Relaxed structures: CsLi2Bi

In CsLi2Bi, every Cs atom was replaced by Na, K or Rb. Each began in the structure of CsLi2Bi, and the atoms and the lattice relaxed within its symmetry.

CsLi2Bi (Pmmn), relaxed in HSE06 (our DFT code):
{"group": "Pmmn", "origin": 2, "cell": {"a": 4.9, "b": 7.65, "c": 7.16}, "sites": [["Bi", "2b", 0.25, 0.75, 0.3584], ["Cs", "2a", 0.25, 0.25, 0.1017], ["Li", "4e", 0.25, 0.0641, 0.5779]]}

CsLi2Bi (Pmmn), relaxed in PBEsol+SOC (our DFT code):
{"group": "Pmmn", "origin": 2, "cell": {"a": 4.874, "b": 7.521, "c": 7.095}, "sites": [["Bi", "2b", 0.25, 0.75, 0.3511], ["Cs", "2a", 0.25, 0.25, 0.1016], ["Li", "4e", 0.25, 0.0611, 0.5825]]}

CsLi2Bi (Pmmn), relaxed in SCAN (GPAW):
{"group": "Pmmn", "origin": 2, "cell": {"a": 4.913, "b": 7.626, "c": 7.171}, "sites": [["Bi", "2b", 0.25, 0.75, 0.355], ["Cs", "2a", 0.25, 0.25, 0.1008], ["Li", "4e", 0.25, 0.0628, 0.5797]]}

CsLi2Bi (Pmmn), relaxed in WC (SIESTA):
{"group": "Pmmn", "origin": 2, "cell": {"a": 4.932, "b": 7.54, "c": 7.082}, "sites": [["Bi", "2b", 0.25, 0.75, 0.3423], ["Cs", "2a", 0.25, 0.25, 0.1076], ["Li", "4e", 0.25, 0.0583, 0.5874]]}

NaLi2Bi (Immm), relaxed in HSE06 (our DFT code):
{"group": "Immm", "cell": {"a": 4.919, "b": 4.925, "c": 6.911}, "sites": [["Bi", "2c", 0, 0, 0.5], ["Li", "4j", 0, 0.5, 0.2501], ["Na", "2a", 0, 0, 0]]}

NaLi2Bi (started in Immm), relaxed in PBEsol (VASP):
{"group": "I4/mmm", "cell": {"a": 4.909, "c": 6.882}, "sites": [["Bi", "2b", 0, 0, 0.5], ["Li", "4d", 0, 0.5, 0.25], ["Na", "2a", 0, 0, 0]]}

NaLi2Bi (Immm), relaxed in r2SCAN (our DFT code):
{"group": "Immm", "cell": {"a": 4.928, "b": 4.934, "c": 6.929}, "sites": [["Bi", "2c", 0, 0, 0.5], ["Li", "4j", 0, 0.5, 0.25], ["Na", "2a", 0, 0, 0]]}

NaLi2Bi (Immm), relaxed in PBEsol+SOC (our DFT code):
{"group": "Immm", "cell": {"a": 4.928, "b": 4.934, "c": 6.889}, "sites": [["Bi", "2c", 0, 0, 0.5], ["Li", "4j", 0, 0.5, 0.2501], ["Na", "2a", 0, 0, 0]]}

NaLi2Bi (started in Immm), relaxed in SCAN (GPAW):
{"group": "I4/mmm", "cell": {"a": 4.936, "c": 6.926}, "sites": [["Bi", "2b", 0, 0, 0.5], ["Li", "4d", 0, 0.5, 0.25], ["Na", "2a", 0, 0, 0]]}

NaLi2Bi (Immm), relaxed in WC (SIESTA):
{"group": "Immm", "cell": {"a": 4.944, "b": 4.951, "c": 6.934}, "sites": [["Bi", "2c", 0, 0, 0.5], ["Li", "4j", 0, 0.5, 0.25], ["Na", "2a", 0, 0, 0]]}

KLi2Bi (Pmmn), relaxed in PBEsol+SOC (our DFT code):
{"group": "Pmmn", "origin": 2, "cell": {"a": 4.842, "b": 7.07, "c": 6.655}, "sites": [["Bi", "2b", 0.25, 0.75, 0.3153], ["K", "2a", 0.25, 0.25, 0.1064], ["Li", "4e", 0.25, 0.049, 0.6026]]}

KLi2Bi (Pmmn), relaxed in SCAN (GPAW):
{"group": "Pmmn", "origin": 2, "cell": {"a": 4.871, "b": 7.154, "c": 6.632}, "sites": [["Bi", "2b", 0.25, 0.75, 0.3172], ["K", "2a", 0.25, 0.25, 0.108], ["Li", "4e", 0.25, 0.0507, 0.6023]]}

KLi2Bi (Pmmn), relaxed in WC (SIESTA):
{"group": "Pmmn", "origin": 2, "cell": {"a": 4.903, "b": 7.117, "c": 6.575}, "sites": [["Bi", "2b", 0.25, 0.75, 0.308], ["K", "2a", 0.25, 0.25, 0.1134], ["Li", "4e", 0.25, 0.0462, 0.6086]]}

RbLi2Bi (Pmmn), relaxed in PBEsol (VASP):
{"group": "Pmmn", "origin": 2, "cell": {"a": 4.857, "b": 7.348, "c": 6.788}, "sites": [["Bi", "2b", 0.25, 0.75, 0.3345], ["Li", "4e", 0.25, 0.0565, 0.5935], ["Rb", "2a", 0.25, 0.25, 0.1077]]}

RbLi2Bi (Pmmn), relaxed in r2SCAN (our DFT code):
{"group": "Pmmn", "origin": 2, "cell": {"a": 4.892, "b": 7.459, "c": 6.867}, "sites": [["Bi", "2b", 0.25, 0.75, 0.3399], ["Li", "4e", 0.25, 0.0585, 0.59], ["Rb", "2a", 0.25, 0.25, 0.1061]]}

RbLi2Bi (Pmmn), relaxed in PBEsol+SOC (our DFT code):
{"group": "Pmmn", "origin": 2, "cell": {"a": 4.853, "b": 7.341, "c": 6.858}, "sites": [["Bi", "2b", 0.25, 0.75, 0.3353], ["Li", "4e", 0.25, 0.0557, 0.5928], ["Rb", "2a", 0.25, 0.25, 0.1055]]}

RbLi2Bi (Pmmn), relaxed in SCAN (GPAW):
{"group": "Pmmn", "origin": 2, "cell": {"a": 4.889, "b": 7.43, "c": 6.865}, "sites": [["Bi", "2b", 0.25, 0.75, 0.3378], ["Li", "4e", 0.25, 0.0578, 0.591], ["Rb", "2a", 0.25, 0.25, 0.1057]]}

RbLi2Bi (Pmmn), relaxed in WC (SIESTA):
{"group": "Pmmn", "origin": 2, "cell": {"a": 4.915, "b": 7.347, "c": 6.83}, "sites": [["Bi", "2b", 0.25, 0.75, 0.3263], ["Li", "4e", 0.25, 0.0531, 0.5974], ["Rb", "2a", 0.25, 0.25, 0.11]]}

RbLi2Bi (Pmmn), held on the lattice of CsLi2Bi, relaxed in HSE06 (our DFT code):
{"group": "Pmmn", "origin": 2, "cell": {"a": 4.9, "b": 7.65, "c": 7.16}, "sites": [["Bi", "2b", 0.25, 0.75, 0.3483], ["Li", "4e", 0.25, 0.0624, 0.5822], ["Rb", "2a", 0.25, 0.25, 0.1007]]}

RbLi2Bi (Pmmn), held on the lattice of CsLi2Bi, relaxed in PBEsol (VASP):
{"group": "Pmmn", "origin": 2, "cell": {"a": 4.876, "b": 7.526, "c": 7.057}, "sites": [["Bi", "2b", 0.25, 0.75, 0.3409], ["Li", "4e", 0.25, 0.0594, 0.5871], ["Rb", "2a", 0.25, 0.25, 0.1023]]}

RbLi2Bi (Pmmn), held on the lattice of CsLi2Bi, relaxed in r2SCAN (our DFT code):
{"group": "Pmmn", "origin": 2, "cell": {"a": 4.917, "b": 7.658, "c": 7.177}, "sites": [["Bi", "2b", 0.25, 0.75, 0.3467], ["Li", "4e", 0.25, 0.0617, 0.5833], ["Rb", "2a", 0.25, 0.25, 0.1002]]}

RbLi2Bi (Pmmn), held on the lattice of CsLi2Bi, relaxed in PBEsol+SOC (our DFT code):
{"group": "Pmmn", "origin": 2, "cell": {"a": 4.874, "b": 7.521, "c": 7.095}, "sites": [["Bi", "2b", 0.25, 0.75, 0.3422], ["Li", "4e", 0.25, 0.0585, 0.5875], ["Rb", "2a", 0.25, 0.25, 0.1012]]}

RbLi2Bi (Pmmn), held on the lattice of CsLi2Bi, relaxed in SCAN (GPAW):
{"group": "Pmmn", "origin": 2, "cell": {"a": 4.913, "b": 7.626, "c": 7.17}, "sites": [["Bi", "2b", 0.25, 0.75, 0.3446], ["Li", "4e", 0.25, 0.061, 0.5844], ["Rb", "2a", 0.25, 0.25, 0.1001]]}

RbLi2Bi (Pmmn), held on the lattice of CsLi2Bi, relaxed in WC (SIESTA):
{"group": "Pmmn", "origin": 2, "cell": {"a": 4.932, "b": 7.54, "c": 7.083}, "sites": [["Bi", "2b", 0.25, 0.75, 0.333], ["Li", "4e", 0.25, 0.0564, 0.5912], ["Rb", "2a", 0.25, 0.25, 0.1055]]}
